Relaxed structures: amorphous SiO2/HfO2 with an oxide layer of 75% Li and 25% Bi

Each slab has the added oxide between SiO2 below and HfO2 above. Learned potentials melted, quenched and relaxed it. DFT then relaxed only its middle, for up to 12 steps.

A slab (Bi2Hf24Li6O102Si24), relaxed in r2SCAN:
158
Lattice="10.5 0 0 0 10.5 0 0 0 29" pbc="T T F"
O 4.485 0.013 5.18
O 4.401 7.62 5.242
O 4.502 2.638 5.726
O 2.312 8.982 5.82
Si 3.951 9.093 5.778
O 3.802 5.15 5.922
Si 5.057 1.201 6.177
O 6.688 1.162 6.342
Si 4.222 6.594 6.523
O 2.048 3.235 6.554
Si 3.596 3.694 6.57
O 0.42 6.954 6.957
Si 1.615 8.083 7.029
O 8.996 0.065 7.229
O 10.227 4.294 7.179
O 4.698 9.013 7.242
O 5.656 6.439 7.265
O 2.917 7.122 7.438
O 8.428 6.353 7.455
Si 7.608 0.792 7.658
O 4.47 0.941 7.694
Si 0.862 3.185 7.654
Si 9.959 5.845 7.696
O 0.477 1.61 7.837
O 0.916 9.347 7.83
Si 10.395 0.1 8.091
O 4.059 3.789 8.118
Si 6.963 6.134 8.158
O 6.933 4.547 8.448
Si 5.059 10.08 8.39
O 8.03 2.126 8.529
O 6.671 10.283 8.557
O 1.39 3.783 9.081
Si 5.386 4.015 9.103
O 10.288 5.807 9.317
O 6.903 7.067 9.461
O 10.038 0.044 9.662
O 5.815 2.576 9.796
O 4.392 10.005 9.848
Si 7.488 2.329 10.103
Si 0.845 4.847 10.113
O 3.931 7.482 10.102
O 4.773 4.985 10.326
Li 4.314 1.445 10.643
O 2.105 5.704 10.628
O 8.448 8.789 10.729
O 7.856 0.928 10.867
Si 3.637 6.104 10.93
Si 7.274 7.71 10.912
Si 4.444 8.766 10.946
Si 9.04 10.282 10.903
O 7.85 3.571 11.048
O 0.326 3.815 11.235
O 5.975 8.563 11.388
O 7.596 6.538 11.968
O 3.565 9.223 12.188
O 9.9 10.333 12.261
O 4.018 1.749 12.361
Bi 6.703 4.751 12.529
O 3.787 6.492 12.484
Si 0.707 3.825 12.798
O 2.329 3.855 13.045
O 10.006 7.865 13.12
O 10.344 5.134 13.206
Li 4.674 0.131 13.419
Si 3.45 2.698 13.49
O 0.219 2.532 13.614
Si 10.121 9.437 13.609
Hf 2.862 8.061 13.715
Si 10.33 6.537 13.988
O 4.706 3.622 14.06
O 1.203 9.508 14.12
O 1.429 6.706 14.364
O 6.141 10.094 14.586
O 2.855 1.864 14.743
O 9.084 9.91 14.724
O 3.628 9.575 14.849
O 6.929 4.616 14.858
O 8.681 2.255 15.11
Si 10.239 2.537 15.175
O 9.38 6.399 15.224
Si 5.746 3.587 15.346
O 3.785 7.178 15.293
O 6.513 7.407 15.494
Hf 7.608 0.572 15.556
Hf 2.195 0.251 15.671
O 6.143 2.108 15.828
Bi 2.605 5.507 15.802
O 0.381 3.841 15.933
Hf 5.294 8.802 15.92
O 0.462 1.334 16.075
Hf 7.822 6.296 16.424
O 4.895 4.226 16.586
O 6.398 10.023 17.168
O 3.289 0.537 17.321
O 1.19 6.228 17.256
O 1.097 9.556 17.319
O 8.55 0.765 17.381
Li 5.245 1.184 17.354
O 8.622 4.65 17.492
O 8.754 7.742 17.478
Hf 0.072 4.384 17.884
O 4.341 8.428 17.874
Hf 10.446 0.699 18.05
O 6.435 6.222 18.117
Li 8.02 2.869 18.347
Hf 0.022 7.681 18.252
Hf 5.445 4.438 18.507
Li 3.061 1.872 18.792
O 9.946 2.619 18.828
Hf 2.913 9.528 18.808
O 6.456 1.66 18.946
Hf 7.36 10.426 18.943
Li 8.022 5.467 19.222
O 10.18 5.844 19.214
O 1.645 3.851 19.337
O 4.174 5.67 19.382
Hf 5.361 7.414 19.445
O 9.391 10.192 19.42
O 1.38 0.927 19.575
O 4.346 3.055 19.602
O 1.294 8.516 19.613
O 6.937 3.994 19.662
O 3.901 0.345 19.922
O 6.829 8.735 19.93
O 9.453 7.817 20.289
O 3.791 8.206 20.446
Hf 0.525 2.653 20.675
Hf 3.245 4.394 20.801
Hf 5.997 2.492 20.894
O 6.388 6.523 21.066
Hf 0.016 9.556 21.1
O 6.703 0.565 21.224
Hf 0.147 6.213 21.16
O 2.159 5.935 21.369
Hf 3.062 0.844 21.604
O 10.21 1.101 21.747
O 10.252 4.269 21.65
Hf 7.924 7.887 21.685
O 2.31 2.772 21.776
O 7.732 2.976 21.942
O 4.944 4.396 21.878
O 1.777 9.899 21.907
O 0.69 7.81 22.155
Hf 2.781 7.968 22.159
O 8.867 9.566 22.303
O 4.778 1.587 22.428
O 8.988 6.309 22.391
Hf 5.818 10.152 22.841
Hf 8.5 1.225 22.862
Hf 5.585 6.109 22.901
O 3.898 9.7 22.859
O 6.383 8.18 23.011
Hf 8.624 4.352 23.076
O 3.831 6.841 23.403
O 6.97 5.111 23.875
O 7.058 0.533 24.032
O 9.223 2.696 23.981

A slab (Bi2Hf24Li6O102Si24), relaxed in r2SCAN:
158
Lattice="10.5 0 0 0 10.5 0 0 0 28" pbc="T T F"
O 0.985 2.749 5.204
O 1.237 5.369 5.33
O 4.037 5.784 5.401
O 2.121 0.061 5.577
O 10.129 0.573 5.578
O 2.299 7.861 5.555
O 9.185 4.072 5.786
Si 1.067 1.28 5.913
Si 0.334 4.105 5.901
O 6.572 4.59 5.889
Si 2.515 6.272 5.878
O 6.233 7.219 5.949
O 8.583 8.67 5.883
O 7.373 2.01 5.965
Si 5.492 5.781 6.215
Si 7.741 3.559 6.417
O 6.373 9.893 6.422
Si 1.964 9.177 6.452
Si 9.562 9.841 6.491
Si 7.108 8.425 6.582
Si 7.122 0.737 6.981
O 0.416 9.106 7.003
O 8.574 0.166 7.508
O 1.441 1.63 7.482
O 0.587 4.054 7.501
O 2.531 6.176 7.496
O 5.068 5.57 7.776
O 2.905 9.26 7.779
O 3.155 3.699 8.046
O 7.752 3.458 8.073
O 7.347 8.009 8.141
O 6.284 1.317 8.237
Si 1.657 3.068 8.218
Si 3.575 5.255 8.33
Si 6.926 2.545 9.098
O 9.346 6.91 9.219
Si 2.372 9.222 9.311
O 1.117 8.219 9.392
Li 8.774 0.149 9.58
Si 7.881 7.514 9.6
O 1.499 2.986 9.823
O 5.802 3.408 9.804
O 1.835 0.159 9.869
O 3.423 5.545 9.919
O 7.937 1.86 10.176
Si 0.09 7.26 10.184
O 3.526 8.729 10.323
O 8.062 8.937 10.404
O 0.898 5.92 10.538
O 7.087 6.414 10.474
Si 2.372 5.741 11.165
O 10.044 10.487 11.183
O 3.853 2.653 11.275
Si 2.248 2.9 11.277
Si 5.297 3.368 11.344
Si 1.145 0.205 11.361
O 10.032 7.939 11.53
Si 7.75 1.666 11.821
Si 8.95 9.327 11.801
Si 3.139 8.593 11.921
O 1.526 1.65 12.011
O 2.183 4.356 12.018
O 5.452 4.842 11.965
O 7.753 0.113 12.146
Si 6.712 5.987 12.059
O 2.778 6.993 12.114
O 6.31 2.386 12.183
O 1.731 9.432 12.178
O 8.878 2.553 12.552
O 6.084 7.328 12.656
O 4.171 9.326 12.846
O 7.84 5.295 12.944
O 8.94 8.883 13.363
Li 0.241 7.783 13.591
Li 7.021 3.77 13.687
Si 9.321 2.406 14.134
Li 9.487 5.316 14.051
Bi 5.745 8.762 14.08
O 9.922 0.928 14.339
O 10.439 3.495 14.57
O 7.859 2.52 14.926
O 0.382 6.362 14.902
Li 1.445 4.835 14.995
O 4.445 7.553 15.15
Hf 9.209 9.729 15.14
O 0.353 8.886 15.558
O 7.756 8.453 15.825
Bi 0.645 2.275 16.649
Hf 0.673 7.206 16.645
O 2.586 3.303 16.732
O 8.818 0.527 16.784
O 2.299 5.854 16.792
O 5.656 3.241 16.886
O 2.491 0.678 17.008
O 5.792 0.747 16.99
Hf 7.464 2.244 16.992
O 9.177 3.394 16.966
O 5.88 5.898 16.974
Hf 4.05 7.048 16.968
O 9.274 6.421 17.27
Hf 4.063 1.979 17.411
Hf 7.327 7.291 17.352
O 2.556 8.319 17.468
O 5.445 8.335 17.767
O 0.175 8.818 18.231
O 0.611 3.552 18.501
Hf 2.312 4.644 18.488
Hf 5.762 4.574 18.53
Hf 9.304 4.676 18.498
Hf 2.083 9.949 18.473
O 7.817 8.803 18.639
Hf 5.981 10.044 18.568
Hf 9.291 10.235 18.573
O 7.487 3.521 18.67
O 4.011 3.354 18.879
O 4.033 5.958 18.93
O 4.078 0.474 18.994
O 0.526 0.762 19.005
O 7.547 0.876 19.02
O 0.585 6.038 19.022
Li 9.672 7.458 19.008
O 7.527 6.014 19.064
O 2.299 4.795 20.676
O 5.808 4.799 20.672
O 9.306 4.799 20.678
O 2.301 10.043 20.674
O 5.81 10.046 20.672
O 9.311 10.046 20.667
O 2.304 2.067 20.874
O 5.806 2.071 20.864
O 9.305 2.073 20.865
O 2.314 7.32 20.871
O 5.813 7.323 20.862
O 9.316 7.321 20.87
Hf 0.553 0.953 21.157
Hf 4.056 0.955 21.159
Hf 7.558 0.955 21.153
Hf 0.563 6.203 21.164
Hf 4.063 6.206 21.157
Hf 7.562 6.206 21.158
Hf 2.305 3.538 22.259
Hf 5.808 3.54 22.253
Hf 9.305 3.539 22.259
Hf 2.314 8.788 22.259
Hf 5.816 8.788 22.254
Hf 9.316 8.791 22.255
O 0.557 4.828 22.636
O 4.055 4.83 22.625
O 7.554 4.831 22.631
O 0.557 10.077 22.628
O 4.059 10.079 22.627
O 7.567 10.079 22.622
O 0.551 2.386 22.686
O 4.059 2.39 22.684
O 7.554 2.389 22.682
O 0.567 7.636 22.691
O 4.069 7.638 22.686
O 7.562 7.639 22.683

A slab (Bi2Hf24Li6O102Si24), relaxed in r2SCAN:
158
Lattice="10.5 0 0 0 10.5 0 0 0 28" pbc="T T F"
O 5.09 1.649 5.25
O 3.092 10.142 5.232
O 2.459 2.173 5.265
O 7.808 2.2 5.514
O 2.63 7.328 5.539
Si 3.602 1.123 5.735
O 10.441 2.784 5.829
O 6.095 4.151 5.776
O 2.141 4.635 5.923
O 9.418 0.23 5.993
Si 6.279 2.517 5.966
O 0.182 6.115 5.985
Si 3.26 8.761 6.082
Si 1.507 3.139 6.162
Si 9.194 1.832 6.291
Si 1.749 6.162 6.315
O 4.846 8.746 6.306
O 8.343 5.433 6.422
O 9.32 8.074 6.549
O 6.265 6.781 6.722
Si 6.777 5.261 6.766
O 7.219 9.412 6.844
Si 9.443 6.507 6.921
Si 8.832 9.543 6.945
Si 6.088 8.315 7.212
O 3.617 1.126 7.366
O 6.202 2.205 7.565
O 2.619 8.9 7.56
O 1.699 2.822 7.757
O 8.988 1.961 7.916
O 1.749 6.509 7.923
O 6.53 4.688 8.266
Si 3.077 2.262 8.393
O 9.324 9.931 8.444
O 4.138 3.494 8.493
Si 5.746 3.326 8.643
O 9.465 6.393 8.552
Si 2.61 7.685 8.635
O 5.972 8.357 8.845
O 3.969 6.852 8.948
Si 8.845 0.861 9.11
O 7.289 0.668 9.67
O 2.966 1.534 9.827
Si 5.108 7.465 9.854
Si 9.409 5.832 10.079
O 2.133 8.247 10.121
O 6.13 2.994 10.164
O 9.07 4.341 10.295
O 9.711 1.149 10.425
O 8.265 6.948 10.518
O 5.773 6.35 10.745
Si 6.535 1.595 10.811
Li 9.815 8.421 10.842
O 4.547 8.617 10.85
O 0.096 6.461 11.132
Li 6.05 9.6 11.239
O 5.155 0.838 11.256
Si 3.496 1.174 11.33
Si 3.032 8.666 11.472
Si 7.109 6.701 11.594
O 2.812 10.247 11.77
Si 9.191 1.091 11.995
O 7.608 1.658 12.005
Li 8.515 3.995 11.997
O 6.994 8.238 12.203
O 9.084 9.936 12.214
O 3.162 2.4 12.272
Li 0.989 3.179 12.366
O 7.34 5.548 12.625
O 3.04 7.675 12.723
Si 10.359 6.256 12.792
O 10.011 2.1 12.867
O 9.951 4.731 12.995
O 9.333 7.531 13.121
Si 8.289 8.791 13.144
O 5.421 3.763 13.635
O 1.085 6.542 13.79
Hf 3.533 3.272 14.108
O 1.498 3.423 14.205
Si 2.606 6.913 14.197
Bi 6.356 5.341 14.537
O 7.674 9.302 14.465
O 3.397 5.54 14.652
Hf 10.075 3.426 14.759
O 3.986 1.611 14.963
O 8.365 4.693 15.123
Li 6.121 0.032 15.317
O 2.666 8.008 15.355
O 9.465 1.725 15.504
O 5.015 3.603 16.657
O 4.772 10.166 16.709
O 2.245 0.016 16.845
O 2.51 3.243 16.786
O 10.419 4.078 16.795
O 7.08 6.518 16.821
Bi 8.623 8.418 16.794
O 7.327 0.035 16.855
Hf 3.65 1.508 16.919
O 4.332 6.844 17.054
Hf 3.421 8.714 17.128
Hf 8.749 1.389 17.245
O 7.728 3.203 17.151
Hf 3.671 4.982 17.245
Hf 8.642 5.162 17.167
O 9.817 6.725 17.563
O 9.832 9.975 17.633
Hf 1.149 3.33 18.298
O 5.015 1.606 18.414
Hf 6.213 3.299 18.421
Hf 6.095 10.316 18.425
Hf 1.04 10.496 18.443
O 10.34 1.783 18.46
Hf 5.949 6.874 18.476
O 2.199 5.072 18.714
Li 0.87 6.911 18.672
O 7.46 8.533 18.737
O 4.887 8.633 18.696
O 2.068 8.658 18.694
O 2.339 1.658 18.846
O 4.987 5.028 18.756
O 7.58 5.074 18.916
O 7.471 1.51 18.977
O 1.086 3.348 20.525
O 6.335 3.343 20.538
O 6.337 6.839 20.538
O 1.088 6.85 20.526
O 6.34 10.348 20.536
O 1.09 10.353 20.524
O 8.862 3.343 20.738
O 3.615 3.352 20.723
O 8.866 6.845 20.733
O 3.617 6.85 20.722
O 3.619 10.347 20.72
O 8.868 10.346 20.73
Hf 2.502 1.599 21.004
Hf 7.751 1.593 21.025
Hf 2.501 5.1 21.006
Hf 7.751 5.094 21.024
Hf 2.502 8.6 21.006
Hf 7.754 8.595 21.02
Hf 5.084 3.347 22.119
Hf 10.343 3.344 22.117
Hf 5.084 6.846 22.119
Hf 10.341 6.846 22.116
Hf 5.086 10.346 22.117
Hf 10.343 10.346 22.115
O 1.138 1.599 22.482
O 3.939 1.598 22.533
O 6.381 1.593 22.497
O 1.137 5.097 22.483
O 3.939 5.1 22.538
O 6.382 5.091 22.497
O 9.197 5.097 22.546
O 1.136 8.601 22.481
O 3.938 8.598 22.541
O 6.38 8.595 22.488
O 9.195 8.597 22.546
O 9.196 1.593 22.55

A slab (Bi2Hf24Li6O102Si24), relaxed in r2SCAN:
158
Lattice="10.5 0 0 0 10.5 0 0 0 28" pbc="T T F"
O 4.387 8.602 5.245
O 2.157 7.042 5.385
O 7.006 9.18 5.41
O 1.742 9.541 5.463
O 4.971 0.527 5.655
O 9.665 8.575 5.673
Si 2.89 8.423 5.821
Si 5.517 9.542 5.962
O 5.868 2.868 6.1
O 2.182 4.626 6.125
O 10.315 5.756 6.065
O 10.125 0.453 6.193
O 7.888 6.806 6.169
Si 8.16 8.385 6.244
O 8.047 4.34 6.269
Si 0.329 9.527 6.283
O 3.144 2.26 6.408
Si 1.388 6 6.362
Si 4.702 1.822 6.567
O 0.4 2.81 6.583
Si 8.85 5.644 6.734
Si 1.938 3.24 6.888
Si 7.188 3.207 6.992
O 8.286 2.009 7.147
Si 9.874 1.693 7.165
O 3.113 8.473 7.438
O 5.635 9.435 7.575
O 8.072 8.752 7.838
O 0.643 9.047 7.821
O 1.496 6.551 7.894
O 4.987 1.571 8.159
O 8.966 5.626 8.357
Si 1.843 8.073 8.362
O 1.97 3.516 8.473
O 6.578 3.609 8.461
O 10.328 1.296 8.649
Si 6.776 9.222 8.702
O 7.36 0.142 9.224
Si 5.553 2.672 9.286
Li 3.859 9.33 9.278
Si 9.584 5.81 9.834
O 2.374 8.246 9.829
O 4.427 3.587 9.942
O 10.324 7.28 9.919
Si 1.388 3.666 9.977
O 0.042 4.521 9.972
O 6.11 8.472 9.961
Si 10.366 1.039 10.235
O 6.374 2.099 10.553
O 1.014 2.171 10.639
Si 7.392 0.877 10.656
O 0.127 9.961 10.701
O 4.383 10.284 10.808
O 8.923 1.394 10.923
O 2.382 4.55 10.932
O 8.613 5.737 11.115
Li 2.488 6.81 11.057
Si 10.396 8.352 11.152
Si 5.583 9.357 11.311
Si 3.948 4.176 11.39
O 6.889 10.286 11.743
O 4.826 5.415 11.896
O 8.948 8.173 11.911
O 1.001 7.834 12.205
Bi 2.663 0.489 12.446
Si 8.294 6.694 12.424
O 3.828 3.008 12.477
O 5.114 8.394 12.462
O 6.747 6.666 12.671
O 3.265 6.878 12.84
Si 5.054 6.786 12.939
Bi 9.313 0.09 13.428
O 0.607 1.18 13.394
Si 2.09 7.773 13.481
Li 0.627 2.989 13.687
O 2.481 9.321 13.708
O 9.061 6.293 13.794
O 7.65 1.466 13.909
O 3.87 0.9 14.144
Hf 3.932 2.788 14.508
O 5.159 6.787 14.609
O 2.071 3.549 14.675
O 5.827 3.365 14.821
O 1.526 7.218 14.844
Si 7.285 2.682 14.905
O 8.459 3.796 14.988
Li 3.409 9.896 15.24
O 9.005 9.758 15.31
Li 7.288 0.163 15.497
Hf 8.938 5.73 15.701
O 7.388 2.005 16.424
Hf 5.37 7.612 16.379
O 3.509 2.426 16.521
O 10.355 4.441 16.507
O 3.556 8.407 16.469
O 6.395 9.376 16.493
Hf 1.665 3.603 16.623
O 7.571 7.041 16.578
O 10.23 6.996 16.588
O 2.573 5.44 16.824
Hf 1.763 7.509 16.859
O 0.313 1.931 16.971
Hf 9.256 8.717 16.973
Hf 9.021 2.991 17.166
Li 6.078 3.881 17.343
O 0.63 9.293 17.479
O 7.955 4.74 17.591
O 5.296 5.934 17.744
O 8.736 10.384 18.09
Hf 3.796 1.871 18.422
Hf 6.747 9.952 18.403
O 5.305 0.651 18.521
Hf 0.207 0.664 18.598
Hf 3.463 5.404 18.634
Hf 7.257 6.383 18.598
O 2.338 3.574 18.673
O 2.099 0.87 18.85
O 2.253 7.011 18.778
O 8.664 7.827 18.822
O 5.89 8.129 18.781
O 5.116 3.358 18.853
O 9.172 2.392 18.97
O 0.239 4.459 20.495
O 3.739 4.46 20.497
O 7.241 4.456 20.496
O 0.247 9.71 20.491
O 3.746 9.705 20.492
O 7.24 9.709 20.494
O 0.24 1.934 20.689
O 3.742 1.932 20.682
O 7.238 1.931 20.687
O 0.236 7.182 20.69
O 3.74 7.18 20.692
O 7.244 7.178 20.684
Hf 1.991 3.049 20.975
Hf 8.988 3.049 20.977
Hf 5.489 3.051 20.977
Hf 1.989 8.296 20.975
Hf 5.493 8.297 20.976
Hf 8.989 8.299 20.975
Hf 0.241 0.461 22.075
Hf 3.743 0.461 22.073
Hf 7.239 0.463 22.078
Hf 0.235 5.711 22.08
Hf 3.737 5.71 22.082
Hf 7.24 5.712 22.079
O 1.994 9.665 22.446
O 5.494 9.668 22.448
O 8.994 9.672 22.443
O 1.994 1.607 22.499
O 5.488 1.612 22.505
O 8.988 1.611 22.504
O 1.987 4.415 22.451
O 5.487 4.419 22.452
O 8.988 4.419 22.451
O 1.984 6.857 22.505
O 5.493 6.86 22.503
O 8.986 6.863 22.51

A slab (Bi2Hf24Li6O102Si24), relaxed in r2SCAN:
158
Lattice="10.5 0 0 0 10.5 0 0 0 28" pbc="T T F"
O 1.002 2.716 5.342
O 2.104 0.169 5.404
O 2.278 7.878 5.363
O 9.487 4.816 5.459
O 1.642 5.239 5.47
O 3.65 2.209 5.607
O 10.461 9.365 5.666
Si 0.465 4.179 5.884
Si 1.547 9.244 5.945
Si 2.14 1.703 5.956
O 4.192 6.049 6.049
O 9.032 7.354 6.049
O 7.857 9.764 6.012
O 6.905 5.936 6.107
Si 2.596 6.413 6.068
O 5.622 3.816 6.206
Si 8.516 5.862 6.32
O 6.033 1.217 6.378
Si 9.152 8.893 6.478
Si 4.952 2.414 6.554
Si 5.515 5.344 6.721
Si 6.982 0.121 7.081
O 0.287 3.91 7.474
O 1.738 9.137 7.549
O 2.01 1.713 7.592
O 2.138 6.531 7.623
O 8.753 5.523 7.884
O 6.092 9.52 7.911
O 8.085 0.843 8.064
O 4.447 2.524 8.105
O 9.304 9.105 8.113
O 5.449 5.414 8.357
Si 2.284 7.912 8.446
O 3.814 0.083 8.472
Si 3.244 1.565 8.635
Si 9.769 4.477 8.574
O 3.886 8.082 8.694
Si 4.805 9.402 8.882
Si 8.944 10.35 9.098
O 8.913 3.441 9.46
O 0.243 5.323 9.54
O 1.467 7.701 9.826
Si 5.658 5.573 9.947
O 10.246 0.321 9.991
O 2.743 1.993 10.049
O 7.932 9.919 10.342
O 6.569 4.345 10.445
O 6.251 6.97 10.419
O 5.081 9.633 10.453
O 4.147 5.438 10.637
Si 0.636 6.481 10.582
Si 7.89 3.484 10.745
O 7.283 1.959 10.801
Li 7.997 7.559 10.764
Li 4.675 7.55 11.208
O 9.802 6.995 11.323
Si 7.645 0.571 11.494
Si 0.034 0.386 11.636
Si 2.666 1.958 11.639
O 1.694 5.75 11.609
O 1.107 1.58 11.938
Si 3.151 5.067 11.881
Si 4.889 10.173 11.98
O 3.779 0.845 12.111
O 3.028 3.446 12.13
O 8.593 3.915 12.116
O 9.06 0.82 12.297
O 6.402 0.112 12.423
O 0.517 9.585 12.442
O 4.449 8.756 12.667
O 3.738 5.719 13.222
Li 9.284 2.72 13.401
Bi 9.443 5.829 13.362
O 7.667 6.731 13.843
Bi 5.693 5.464 14.28
Si 4.218 8.6 14.32
Hf 0.933 9.307 14.396
O 2.061 0.55 14.515
O 2.678 8.31 14.599
O 9.55 3.928 14.847
O 4.817 10.019 14.784
O 1.76 3.296 14.875
Li 2.696 4.992 14.883
O 10.436 7.483 14.94
O 5.204 7.442 14.95
Li 7.101 8.19 14.981
Si 2.487 1.902 15.254
O 10.054 10.404 15.373
O 4.072 2.004 15.616
O 4.321 4.697 15.754
Hf 0.169 3.682 16.352
Hf 5.274 0.274 16.568
O 6.693 1.88 16.634
O 6.658 5.077 16.637
O 1.459 5.427 16.584
O 6.661 9.211 16.608
O 1.617 1.787 16.752
Hf 0.069 6.985 16.863
O 1.042 8.896 16.944
Hf 5.264 3.459 16.975
Li 5.075 7.641 17.069
Hf 0.07 0.328 17.174
O 9.576 2.208 17.361
O 9.555 5.122 17.397
O 3.976 9.557 17.431
O 8.797 7.467 17.636
O 4.492 1.619 17.995
O 3.626 7.053 18.127
Hf 7.731 5.551 18.17
Hf 7.808 1.754 18.297
O 3.856 3.935 18.349
Hf 2.534 5.437 18.337
Hf 7.57 8.912 18.315
O 9.005 10.405 18.303
Hf 2.517 8.741 18.354
Hf 2.692 2.093 18.493
O 6.837 3.609 18.738
O 1.537 0.22 18.82
O 6.529 0.187 18.828
O 1.338 3.66 18.816
O 1.132 7.056 18.798
O 6.541 7.159 18.816
O 2.498 1.906 20.478
O 7.745 1.902 20.466
O 2.501 5.403 20.485
O 7.748 5.408 20.468
O 2.498 8.899 20.478
O 7.746 8.9 20.473
O 5.218 1.894 20.666
O 10.473 1.904 20.668
O 5.223 5.397 20.675
O 10.474 5.401 20.672
O 5.222 8.895 20.672
O 10.473 8.902 20.666
Hf 6.334 3.646 20.95
Hf 6.335 0.147 20.955
Hf 1.089 0.151 20.957
Hf 1.091 3.652 20.966
Hf 6.34 7.147 20.96
Hf 1.092 7.152 20.963
Hf 3.754 1.893 22.063
Hf 9.001 1.901 22.052
Hf 3.757 5.394 22.068
Hf 9.001 5.401 22.055
Hf 3.754 8.893 22.063
Hf 9.004 8.901 22.055
O 2.462 0.15 22.429
O 7.71 0.157 22.424
O 2.462 3.646 22.441
O 7.709 3.653 22.417
O 2.462 7.153 22.44
O 7.711 7.152 22.434
O 4.905 0.143 22.488
O 10.151 0.151 22.48
O 4.905 3.641 22.485
O 10.149 3.65 22.487
O 4.905 7.143 22.49
O 10.151 7.153 22.481

A slab (Bi2Hf24Li6O102Si24), relaxed in r2SCAN:
158
Lattice="10.5 0 0 0 10.5 0 0 0 28" pbc="T T F"
O 3.56 4.599 5.207
O 1.228 3.155 5.41
O 5.62 2.829 5.533
O 6.222 5.467 5.461
O 1.014 5.761 5.559
O 0.452 0.403 5.804
O 6.392 0.08 5.918
Si 5.069 4.354 5.853
Si 2.032 4.522 5.858
O 8.871 6.285 5.874
O 6.923 8.059 5.982
O 0.21 8.219 6.064
Si 7.275 6.494 6.216
Si 0.953 1.858 6.37
Si 10.4 6.647 6.361
Si 6.131 1.59 6.485
Si 10.399 9.663 6.737
Si 7.186 9.444 6.797
O 8.786 9.761 6.907
O 2.431 1.623 6.98
O 7.603 1.926 7.044
O 10.278 2.245 7.425
O 4.848 4.446 7.46
O 2.263 4.556 7.47
O 5.017 1.381 7.638
O 8.531 4.134 7.8
O 7.056 6.276 7.807
Si 8.781 2.547 7.932
O 0.083 6.417 7.971
Si 3.51 1.493 8.172
O 0.661 9.747 8.182
O 6.623 9.384 8.332
Si 3.548 4.322 8.429
Si 7.683 5.137 8.738
O 3.064 0.186 8.981
O 3.448 2.837 9.077
Si 1.651 10.014 9.442
O 8.533 2.088 9.452
Si 10.214 6.377 9.549
O 3.607 5.417 9.59
O 6.578 4.425 9.659
O 8.701 5.865 9.729
Si 6.375 9.328 9.943
O 4.825 8.985 10.007
O 10.229 7.846 10.255
O 2.233 8.742 10.292
O 0.755 0.508 10.354
O 6.764 0.334 10.485
O 0.578 5.374 10.485
Si 7.799 1.543 10.775
O 7.071 8.208 10.944
Si 3.68 8.626 11.082
Si 3.777 5.508 11.191
Si 6.516 4.356 11.275
O 3.961 7.068 11.544
O 7.078 2.823 11.586
O 8.96 1.006 11.731
O 4.974 4.539 11.711
Si 0.017 0.564 11.805
Si 10.332 7.989 11.882
O 2.553 4.892 12.025
O 7.235 5.62 11.972
Si 1.006 5.417 12.084
Si 7.414 7.244 12.249
O 0.043 9.507 12.339
O 3.804 9.615 12.314
O 1.01 7.029 12.457
O 8.99 7.416 12.552
O 0.827 1.435 12.827
Li 1.691 3.005 13.168
O 0.344 4.518 13.196
Li 6.886 2.264 13.445
Li 5.309 9.9 13.528
O 6.67 7.575 13.646
O 3.246 1.821 13.931
Bi 2.304 10.425 13.87
O 6.534 0.683 14.175
Li 5.027 5.412 14.251
O 6.001 3.6 14.403
O 4.07 9.754 15.008
O 8.338 9.36 15.192
Hf 4.316 2.722 15.273
O 3.563 4.58 15.305
Bi 0.603 5.424 15.645
Hf 7.332 7.62 15.66
O 1.11 0.063 15.911
O 8.624 5.809 15.861
Hf 7.102 0.497 15.954
O 8.057 2.37 16.039
Hf 7.203 4.265 15.954
O 6.005 6.052 15.954
O 3.636 7.336 16.172
O 0.74 7.556 16.188
Si 4.22 8.839 16.298
Hf 10.031 9.325 16.4
O 5.3 1.347 16.579
O 5.884 8.852 16.602
O 2.434 2.372 16.8
O 5.482 3.834 16.932
Hf 4.167 5.506 17.072
O 8.701 7.92 17.242
O 8.928 0.325 17.308
O 2.049 5.459 17.329
O 10.421 4.035 17.478
O 3.254 9.363 17.543
Hf 1.95 0.471 17.718
O 7.927 4.179 17.885
Hf 8.968 2.365 17.985
Hf 1.903 7.578 18.046
Hf 8.847 6.032 18.132
O 0.657 9.361 18.19
Hf 1.828 3.535 18.306
Hf 5.215 2.446 18.354
O 0.442 1.713 18.646
O 3.765 4.045 18.576
Li 5.636 7.814 18.61
O 7.125 1.683 18.72
O 3.75 6.834 18.697
O 3.596 1.323 18.798
O 0.197 6.629 18.793
O 7.134 6.608 18.802
Li 9.144 9.373 18.997
O 1.942 2.788 20.388
O 5.444 2.791 20.385
O 8.936 2.794 20.389
O 1.958 8.037 20.381
O 5.451 8.04 20.381
O 8.944 8.042 20.387
O 1.947 0.262 20.577
O 5.451 0.265 20.576
O 8.949 0.264 20.579
O 1.95 5.51 20.58
O 5.45 5.512 20.583
O 8.95 5.515 20.59
Hf 0.198 1.378 20.87
Hf 3.698 1.379 20.865
Hf 7.198 1.383 20.868
Hf 0.202 6.625 20.87
Hf 3.702 6.628 20.867
Hf 7.199 6.631 20.873
Hf 1.948 4.041 21.973
Hf 5.447 4.042 21.973
Hf 8.946 4.043 21.977
Hf 1.952 9.29 21.965
Hf 5.451 9.293 21.965
Hf 8.949 9.294 21.97
O 0.192 2.746 22.343
O 3.697 2.748 22.34
O 7.191 2.749 22.346
O 0.207 7.996 22.337
O 3.706 7.998 22.338
O 7.196 8.001 22.345
O 0.202 5.188 22.403
O 3.696 5.191 22.398
O 7.197 5.192 22.402
O 0.2 10.437 22.396
O 3.699 10.441 22.39
O 7.201 10.443 22.393
